Relaxed point defects in Ba4Pb2Ga3Ta3O18 (Imm2)

Each is one defect in a periodic cell, named by the atoms that it adds and removes. Nearby atoms may have rearranged, and its site needn't be the most stable one. Unless it was free, the lattice is the bulk crystal's, which may come from another functional.

K in place of one Ba atom (Ba15Ga12KO72Pb8Ta12, charge +1), loosely relaxed in r2SCAN:
120
Lattice="0 0 11.3599 -12.0293 -2.8371 2.84 0 -11.3486 5.68" pbc="T T T"
O -4.027 -1.392 1.389
O -0.005 -1.426 1.391
Ta -7.932 -2.871 2.547
O -9.934 -2.806 2.731
O -6.018 -2.801 2.809
Ga -4.039 -2.82 2.795
O -1.999 -2.837 2.807
O -4.048 -7.053 4.219
O -0.001 -7.108 4.234
O -4.066 -4.27 4.24
O 0 -4.251 4.234
O -8.011 -4.237 4.23
O -4.033 -1.423 4.244
O -0.042 -1.431 4.254
O -7.993 -2.78 4.581
O -6.029 -5.702 5.642
Ba -2.009 -2.833 5.637
Ba -10.023 -8.502 5.674
Ba -2.012 -8.508 5.666
O -10.022 -5.684 5.687
Ta -4.048 -5.674 5.703
O -2.048 -5.677 5.667
Ga -0.001 -5.669 5.666
Ta -12.007 -5.644 5.659
K -10.185 -2.849 5.72
Pb -5.823 -2.766 5.667
Pb -6.003 -8.481 5.804
Ga -7.999 -5.696 5.754
O -7.995 -9.907 7.059
O -4.063 -9.929 7.071
O -0.001 -9.907 7.068
O -7.969 -7.121 7.111
O -4.044 -7.113 7.059
O -7.961 -4.263 7.095
O -4.025 -4.271 7.089
O -0.002 -4.241 7.086
O -4.051 -1.405 7.065
O -0.011 -1.412 7.076
Ta -8.02 -2.805 8.387
Ba -10.056 -11.353 8.494
Ba -2 -11.346 8.5
Ta -7.989 -8.551 8.522
O -6.003 -8.574 8.462
O -9.982 -8.523 8.51
Ga -4.024 -8.476 8.531
O -1.986 -8.512 8.503
Ba -10.018 -5.669 8.494
Ba -2 -5.688 8.507
O -5.997 -2.853 8.546
O -9.977 -2.827 8.502
Ga -4.016 -2.823 8.48
O -2.007 -2.828 8.496
Ta -0.003 -2.827 8.491
Pb -5.875 -11.206 8.562
Pb -6.09 -5.58 8.577
O -8.002 -10.042 9.878
O -4.082 -9.966 9.891
O -12.017 -9.934 9.934
O -0.02 -9.904 9.929
O -7.978 -7.148 9.918
O -4.034 -7.091 9.933
O -7.952 -4.267 9.874
O -4.054 -4.247 9.928
O 0 -4.237 9.909
O -4.062 -1.417 9.926
Pb -5.998 -2.775 11.059
O -6.103 -11.52 11.179
Ta -11.997 -11.376 11.336
O -9.965 -11.362 11.318
O -2.088 -11.322 11.342
Ba -2.023 -8.495 11.329
O -10.029 -5.666 11.321
Ga -7.998 -5.693 11.298
O -6.025 -5.734 11.283
O -2.047 -5.667 11.334
Ta -4.039 -5.637 11.34
Ba -10.041 -2.827 11.257
Ba -2.005 -2.821 11.348
Ta -4.063 -11.332 11.353
Ba -10.02 -8.495 11.351
Ga -7.978 -11.189 11.512
Pb -5.983 -8.319 11.451
O -11.996 -9.937 12.75
O -4.124 -9.931 12.724
O -7.989 -7.079 12.747
O -4.078 -7.087 12.748
O -12.025 -4.251 12.742
O -7.998 -4.278 12.682
O -7.98 -12.718 12.767
O -0.009 -9.918 12.752
O -7.96 -9.847 12.804
O -0.007 -7.093 12.764
O -4.049 -4.273 12.76
Ga -12.027 -14.179 14.157
Ba -10.009 -11.327 14.185
Ba -2.024 -11.345 14.18
Ga -12.021 -8.499 14.184
O -9.98 -8.479 14.194
Ga -4.032 -8.511 14.204
O -2.015 -8.515 14.162
Ta -0.005 -8.51 14.172
Ta -7.981 -8.419 14.22
O -6.002 -8.44 14.174
Ba -2.005 -5.651 14.191
Ba -10.041 -5.638 14.188
Ga -11.978 -2.827 14.185
Pb -5.83 -5.73 14.293
Pb -6.026 -11.258 14.354
O -7.958 -12.778 15.605
O -7.966 -9.882 15.58
O -4.057 -9.943 15.581
O -0.003 -9.923 15.575
O -12.023 -7.076 15.605
O -8.009 -6.999 15.591
O -10.027 -11.344 17.001
Ga -7.993 -11.3 17.007
O -6.027 -11.34 16.962
Ta -4.032 -11.347 17.04
O -2.048 -11.333 17.006
O -7.997 -12.686 18.488

K in place of one Ba atom (Ba15Ga12KO72Pb8Ta12, charge +3), loosely relaxed in r2SCAN:
120
Lattice="0 0 11.3599 -12.0293 -2.8371 2.84 0 -11.3486 5.68" pbc="T T T"
O -4.06 -1.44 1.401
O -5.968 -2.975 2.743
Ta -7.946 -2.877 2.778
Ga -3.998 -2.948 2.787
O -2.011 -2.812 2.819
O -9.923 -2.783 2.878
Ta -0.027 -2.838 2.87
O -3.972 -4.304 4.189
O -4.197 -1.444 4.211
O -4.172 -7.056 4.293
O -12.026 -4.255 4.263
O -7.968 -4.201 4.302
O -4.444 -1.937 5.567
Ba -10.007 -8.505 5.679
Pb -5.842 -8.527 5.686
Ba -2.029 -8.508 5.67
O -10.026 -5.687 5.673
Ga -8.037 -5.701 5.689
O -2.019 -5.722 5.66
Ta -3.943 -5.525 5.693
O -6.026 -5.267 5.696
Ba -10.063 -2.838 5.681
K -1.94 -2.845 5.659
Ga -0.099 -0.031 5.682
Pb -6.499 -2.977 5.828
O -4.152 -7.044 7.05
O -8 -4.169 7.042
O -11.991 -9.948 7.089
O -7.985 -9.923 7.111
O -4.049 -9.935 7.065
O -0.03 -9.927 7.098
O -12.012 -7.095 7.077
O -7.928 -7.048 7.123
O -3.897 -4.251 7.128
O -12.005 -4.24 7.091
O -5.882 -2.745 8.08
Pb -6.149 -11.279 8.407
Ba -2.007 -11.366 8.5
Ba -10.027 -11.336 8.525
Ga -12.021 -8.483 8.511
O -9.965 -8.478 8.511
Ta -7.984 -8.503 8.506
O -5.996 -8.526 8.506
Ga -4.032 -8.478 8.473
O -2.015 -8.484 8.499
Ta -0.004 -8.509 8.504
Pb -5.968 -5.82 8.506
Ba -10.024 -5.657 8.513
Ba -1.982 -5.671 8.516
O -9.902 -2.805 8.544
O -2.039 -2.772 8.51
Ta -0.018 -2.824 8.471
Ga -4.016 -2.996 8.631
Ta -7.988 -2.805 8.608
O -4.092 -1.405 9.845
O -7.985 -9.955 9.901
O -12.017 -9.936 9.944
O -3.993 -9.9 9.906
O -0.046 -9.94 9.938
O -12.021 -7.081 9.945
O -7.943 -7.109 9.947
O -4.063 -7.078 9.905
O -12.004 -4.23 9.944
O -7.886 -4.231 9.896
O -0.01 -4.236 9.912
O -4.1 -4.279 9.986
O -7.671 -12.888 10.081
O -10.02 -11.392 11.33
Ta -4.123 -11.117 11.301
O -10.017 -5.659 11.326
O -2.047 -5.706 11.336
O -2.169 -11.449 11.385
Ga -7.98 -11.306 11.388
O -6.026 -11.161 11.436
Ba -10.025 -8.501 11.357
Ba -1.968 -8.487 11.364
Pb -6.214 -8.423 11.438
Ta -4.044 -5.76 11.371
Ga -7.997 -5.681 11.366
O -6.028 -5.658 11.4
Ba -1.983 -2.855 11.352
Ba -10.036 -2.838 11.368
Ga -0.008 -0.009 11.361
Pb -5.884 -2.999 11.508
O -7.934 -12.791 12.731
O -4.015 -4.283 12.724
O -3.979 -10.012 12.829
O -12.003 -9.946 12.768
O -8.033 -9.891 12.781
O -0.028 -9.933 12.769
O -7.981 -7.104 12.774
O -4.029 -7.131 12.773
O -12.002 -4.253 12.768
O -8.027 -4.227 12.761
O -0.018 -4.244 12.786
O -6.002 -8.57 14.134
Ba -10.024 -11.337 14.181
Ba -1.99 -11.341 14.215
Ga -12.024 -8.497 14.197
O -9.98 -8.472 14.227
Ta -7.993 -8.48 14.223
Ga -4.032 -8.493 14.231
O -2.002 -8.492 14.221
Ba -10.042 -5.659 14.2
Ba -1.985 -5.68 14.198
Pb -6.092 -11.214 14.316
Pb -5.92 -5.694 14.332
O -7.896 -12.755 15.602
O -12.008 -9.945 15.622
O -7.973 -9.942 15.582
O -4.077 -9.924 15.631
O -7.915 -7.065 15.618
O -10.005 -11.383 17.02
Ta -4.053 -11.387 17.028
O -2.071 -11.373 17.02
Ta -12.024 -11.346 17.037
Ga -7.994 -11.322 17.045
O -6.033 -11.309 17.048
O -12.026 -12.77 18.448
O -7.945 -12.718 18.55

K in place of one Ba atom (Ba15Ga12KO72Pb8Ta12, charge +2, atomic moments summing to 0.9 μB), loosely relaxed in r2SCAN:
120
Lattice="0 0 11.3599 -12.0293 -2.8371 2.84 0 -11.3486 5.68" pbc="T T T"
O -4.018 -1.39 1.383
O -0.006 -1.421 1.392
Ta -7.917 -2.873 2.54
O -9.885 -2.788 2.835
O -6.015 -2.799 2.764
Ga -4.036 -2.814 2.774
O -2.001 -2.836 2.815
O -0.003 -7.107 4.238
O -4.055 -7.033 4.223
O -7.967 -4.28 4.235
O -4.136 -4.221 4.264
O -4.068 -1.454 4.258
O -0.032 -1.426 4.254
O -7.845 -2.904 4.665
Ba -1.999 -2.837 5.637
Ba -10.027 -8.509 5.674
Ba -2.011 -8.509 5.668
O -10.019 -5.682 5.676
O -6.043 -5.664 5.711
Ta -4.068 -5.705 5.687
O -2.067 -5.657 5.657
Ga -0.002 -5.667 5.667
Ta -12.004 -5.637 5.661
K -10.154 -2.839 5.708
Pb -5.659 -2.737 5.685
Pb -6.062 -8.549 5.773
Ga -8.007 -5.729 5.762
O -4.084 -1.443 7.033
O -7.985 -9.91 7.058
O -4.06 -9.926 7.068
O -0.012 -9.907 7.071
O -12.02 -7.084 7.076
O -7.977 -7.129 7.128
O -4.036 -7.087 7.071
O -0.002 -7.094 7.093
O -7.979 -4.287 7.111
O -4.058 -4.229 7.066
O -0.004 -4.238 7.092
O -0.015 -1.408 7.08
Ta -8.03 -2.797 8.375
Ga -11.978 -14.172 8.517
Ba -10.057 -11.345 8.495
Ba -1.995 -11.348 8.498
Pb -5.912 -11.187 8.531
O -6.002 -8.592 8.47
O -9.979 -8.527 8.521
Ta -7.992 -8.546 8.531
Ga -4.031 -8.469 8.513
O -1.997 -8.51 8.508
Ba -10.019 -5.665 8.497
Ba -1.999 -5.679 8.494
Pb -6.114 -5.521 8.473
O -5.999 -2.875 8.498
O -9.981 -2.824 8.511
Ga -4.007 -2.819 8.492
O -2.006 -2.819 8.506
O -7.992 -10.054 9.881
O -4.089 -9.973 9.891
O -0.023 -9.905 9.93
O -7.969 -7.166 9.942
O -4.043 -7.103 9.948
O -7.944 -4.265 9.88
O -4.056 -4.248 9.93
O -4.076 -1.416 9.917
Pb -6.006 -2.763 11.042
O -6.11 -11.567 11.185
Ta -12.001 -11.375 11.34
O -9.976 -11.36 11.313
Ta -4.06 -11.294 11.339
O -2.103 -11.331 11.338
Ba -2.014 -8.486 11.333
Ta -12.027 -5.66 11.336
O -10.028 -5.665 11.316
Ga -8 -5.684 11.281
O -2.048 -5.665 11.329
Ta -4.033 -5.641 11.315
Ba -10.038 -2.825 11.262
Ba -10.026 -8.499 11.356
Pb -6.002 -8.288 11.405
O -6.026 -5.742 11.354
Ba -2.001 -2.819 11.352
Ga -7.985 -11.19 11.512
O -8.008 -12.729 12.749
O -4.12 -9.95 12.732
O -8.014 -4.266 12.683
O -12.004 -9.934 12.751
O -7.962 -9.851 12.807
O -0.018 -9.92 12.756
O -12.025 -7.068 12.753
O -7.999 -7.065 12.763
O -4.072 -7.087 12.763
O -0.014 -7.092 12.771
O -4.05 -4.286 12.772
O -11.999 -4.242 12.754
Ga -12.021 -14.177 14.156
Ba -10.016 -11.318 14.184
Ba -2.023 -11.345 14.185
Ga -12.023 -8.498 14.185
O -9.979 -8.48 14.2
O -6.002 -8.454 14.174
Ga -4.033 -8.505 14.202
O -2.017 -8.518 14.176
Ta -0.007 -8.511 14.176
Ta -7.982 -8.41 14.213
Pb -5.808 -5.716 14.161
Ba -10.046 -5.643 14.189
Ba -2.002 -5.644 14.186
Pb -6.04 -11.213 14.346
O -7.948 -12.783 15.593
O -7.947 -9.888 15.584
O -4.071 -9.935 15.581
O -12.026 -7.072 15.607
O -8.003 -7.027 15.615
O -10.027 -11.345 16.996
Ga -8.002 -11.307 16.999
O -6.03 -11.333 16.979
Ta -4.029 -11.345 17.039
O -2.051 -11.331 16.996
O -12.014 -12.764 18.423
O -8.006 -12.699 18.477

K in place of one Ba atom (Ba35Ga27KO162Pb18Ta27, charge -1), relaxed in r2SCAN:
270
Lattice="12.0293 8.5114 8.5199 12.0293 -8.5114 8.5199 12.0293 8.5114 -8.5199" pbc="T T T"
Ba 14.066 8.511 -5.693
O 12.033 7.085 -4.286
O 16.08 7.105 -4.282
O 16.079 9.918 -4.282
Ba 10.003 5.674 -2.859
Ba 14.062 5.674 -2.855
Ga 12.034 8.511 -2.853
O 14.078 8.511 -2.858
O 18.062 8.511 -2.907
Ga 4.04 2.838 -2.832
Ga 20.027 2.842 -2.839
Ta 16.093 8.511 -2.844
Pb 18.066 5.679 -2.738
Pb 18.066 11.345 -2.738
O 7.98 4.259 -1.46
O 16.083 4.254 -1.458
O 16.083 7.092 -1.456
O 16.083 9.93 -1.456
O 12.03 4.263 -1.432
O 20.015 4.272 -1.448
O 12.031 7.085 -1.432
O 20.012 7.077 -1.446
O 20.012 9.945 -1.445
O 20.015 12.75 -1.448
O 18.034 5.673 -0.072
O 18.034 11.349 -0.072
Ga 8.009 0 0.026
Ta 12.003 0 0.016
Ga 16.058 0 0.005
Ba 10.004 2.821 -0.004
Ba 14.054 2.827 -0.015
Ba 22.033 2.836 -0.02
O 10.028 5.673 -0.021
Ta 12.031 5.671 -0.018
O 14.035 5.672 -0.019
Ga 16.069 5.673 0.001
Ta 20.005 5.676 -0.005
O 22.016 5.672 -0.016
Ba 14.059 8.511 -0.015
Ba 22.042 8.511 -0.025
Ga 16.069 11.349 0.001
Ta 20.005 11.347 -0.005
O 22.016 11.35 -0.016
Ba 22.033 14.185 -0.02
Pb 18.039 2.841 0.127
Pb 18.047 8.512 0.116
Pb 6.044 2.835 0.162
O 4.052 1.422 1.379
O 7.954 1.443 1.383
O 12.045 1.425 1.385
O 16.082 1.433 1.393
O 20.01 1.42 1.38
O 24.063 1.426 1.408
O 7.977 4.24 1.393
O 16.081 4.24 1.39
O 24.063 4.248 1.408
O 12.028 4.263 1.394
O 20.01 4.252 1.38
O 12.031 7.085 1.395
O 16.079 7.107 1.392
O 20.011 7.095 1.381
O 24.061 7.098 1.411
O 16.078 9.915 1.392
O 20.011 9.927 1.381
O 24.062 9.923 1.41
O 20.01 12.77 1.38
O 24.063 12.774 1.408
O 24.063 15.596 1.408
Ga 4.048 -2.833 2.847
Ta 8.009 -2.802 2.841
Ga 12.011 -2.814 2.825
Ga 20.023 -2.838 2.844
K 10.008 0 2.823
Ba 14.04 0 2.821
Ba 22.033 -0.001 2.826
Ga 4.048 2.833 2.847
O 6.007 2.85 2.764
Ta 8.009 2.801 2.841
Ga 12.011 2.813 2.825
O 14.08 2.839 2.823
Ta 16.082 2.837 2.837
O 18.059 2.838 2.762
Ga 20.023 2.838 2.844
O 22.058 2.837 2.819
Ta 24.063 2.838 2.821
O 26.066 2.837 2.82
O 9.985 2.857 2.825
Ba 9.998 5.674 2.821
Ba 14.058 5.669 2.82
Ba 22.032 5.674 2.827
Ba 26.094 5.677 2.828
Ga 12.031 8.511 2.824
O 14.077 8.511 2.823
Ta 16.09 8.511 2.837
O 18.061 8.511 2.763
Ga 20.026 8.511 2.845
O 22.058 8.511 2.82
Ta 24.064 8.511 2.821
O 26.065 8.511 2.82
Ba 22.032 11.348 2.827
Ba 26.094 11.345 2.828
O 22.058 14.185 2.819
Ta 24.063 14.184 2.821
O 26.066 14.185 2.82
Pb 6.071 -0.001 2.967
Pb 18.038 0.001 2.966
Pb 18.048 5.672 2.968
Pb 18.048 11.352 2.968
O 7.953 -1.423 4.236
O 16.086 -1.416 4.218
O 20.013 -1.404 4.232
O 7.953 1.422 4.236
O 16.086 1.416 4.218
O 20.013 1.403 4.232
O 24.062 1.425 4.234
O 24.062 4.249 4.234
O 7.972 4.256 4.22
O 12.029 4.264 4.248
O 16.085 4.258 4.221
O 20.012 4.27 4.232
O 28.11 4.27 4.234
O 12.033 7.085 4.246
O 16.082 7.089 4.219
O 20.014 7.077 4.232
O 24.061 7.098 4.233
O 28.105 7.081 4.238
O 16.082 9.933 4.219
O 20.014 9.945 4.232
O 24.061 9.924 4.233
O 28.106 9.942 4.237
O 20.013 12.752 4.231
O 24.062 12.772 4.234
O 28.11 12.753 4.234
O 12.046 -1.426 4.258
O 12.047 1.425 4.258
Ta 12.005 -0.001 5.626
O 18.029 0 5.603
O 18.033 5.672 5.599
O 30.091 5.674 5.606
O 30.091 11.347 5.606
O 18.033 11.35 5.6
Ba 10.006 -2.823 5.659
Ba 14.055 -2.827 5.668
Ga 8.013 0 5.672
O 10.023 -0.001 5.68
O 14.035 0 5.657
Ga 16.057 0 5.683
Ta 20.002 0 5.677
O 22.015 0 5.663
Ba 10.005 2.822 5.659
Ba 14.056 2.827 5.668
Ba 22.033 2.836 5.661
Ba 26.091 2.837 5.665
O 10.028 5.673 5.659
Ta 12.032 5.672 5.658
O 14.036 5.673 5.657
Ga 16.069 5.673 5.688
Ta 20.006 5.675 5.679
O 22.014 5.671 5.663
Ga 24.06 5.679 5.672
O 26.107 5.671 5.663
Ta 28.118 5.676 5.674
Ga 32.056 5.669 5.681
Ba 14.061 8.511 5.669
Ba 22.04 8.511 5.67
Ba 26.076 8.511 5.681
Ta 20.006 11.347 5.679
Ga 24.061 11.343 5.672
Ta 28.118 11.346 5.674
O 22.014 11.351 5.663
O 26.107 11.351 5.663
Pb 18.039 -2.839 5.81
Pb 18.039 2.84 5.81
Pb 18.051 8.512 5.824
Pb 30.069 8.512 5.8
O 12.03 -4.265 7.073
O 16.078 -4.236 7.07
O 12.03 -1.414 7.073
O 16.082 -1.434 7.072
O 20.01 -1.421 7.06
O 12.029 1.413 7.073
O 16.082 1.434 7.071
O 20.009 1.42 7.06
O 24.06 1.425 7.088
O 16.078 4.235 7.07
O 24.059 4.247 7.088
O 12.031 4.263 7.073
O 20.01 4.252 7.06
O 28.112 4.256 7.062
O 12.031 7.085 7.073
O 16.078 7.11 7.069
O 20.007 7.093 7.06
O 24.056 7.098 7.09
O 28.116 7.094 7.062
O 32.043 7.107 7.072
O 16.077 9.912 7.069
O 20.008 9.929 7.06
O 24.056 9.923 7.089
O 28.115 9.928 7.062
O 32.044 9.915 7.072
O 18.06 -2.833 8.443
O 18.06 2.832 8.444
O 18.062 8.511 8.44
O 30.059 8.511 8.445
Ba 14.064 -5.676 8.498
Ga 12.032 -2.832 8.498
O 14.077 -2.839 8.504
Ta 16.087 -2.836 8.519
Ga 20.025 -2.842 8.528
Ba 14.047 0 8.482
Ba 22.032 0 8.507
Ga 12.032 2.832 8.498
O 14.077 2.839 8.504
Ta 16.087 2.836 8.519
Ga 20.025 2.841 8.528
O 22.057 2.838 8.499
Ta 24.061 2.839 8.502
O 26.064 2.838 8.501
Ba 14.064 5.675 8.498
Ba 22.033 5.689 8.516
Ba 26.084 5.684 8.505
Ga 12.035 8.511 8.503
O 14.078 8.511 8.505
Ta 16.091 8.511 8.518
O 22.049 8.511 8.484
O 26.063 8.511 8.502
Ta 32.031 8.511 8.515
O 34.045 8.511 8.503
Pb 30.069 5.671 8.647
Pb 18.038 0 8.652
Pb 18.074 5.678 8.681
O 16.081 -4.255 9.903
O 16.08 -1.413 9.897
O 20.014 -1.403 9.912
O 16.08 1.412 9.897
O 20.014 1.402 9.912
O 24.061 1.425 9.915
O 24.057 4.248 9.914
O 16.081 4.255 9.903
O 20.006 4.271 9.913
O 28.111 4.271 9.911
O 16.082 7.089 9.899
O 19.984 7.068 9.903
O 24.074 7.086 9.905
O 28.111 7.078 9.913
O 32.039 7.09 9.9
O 18.033 0 11.285
O 22.015 0 11.343
Ba 22.027 2.836 11.341
Ba 26.088 2.842 11.34
O 18.036 5.661 11.284
O 22.014 5.655 11.345
O 26.109 5.672 11.343
O 30.089 5.673 11.282
Ga 16.07 0 11.367
Ta 20 0 11.358
Ta 28.112 5.674 11.357
Pb 18.076 -2.891 11.483
Pb 18.075 2.89 11.483
O 20.011 -1.421 12.742
O 20.01 1.42 12.742
O 20.002 4.254 12.74
O 28.114 4.253 12.741
O 24.062 1.425 12.766
O 24.058 4.246 12.768
Ba 22.034 -0.001 14.184
O 22.058 2.838 14.179
Ta 24.062 2.838 14.178
O 26.065 2.838 14.177
O 24.061 1.425 15.593
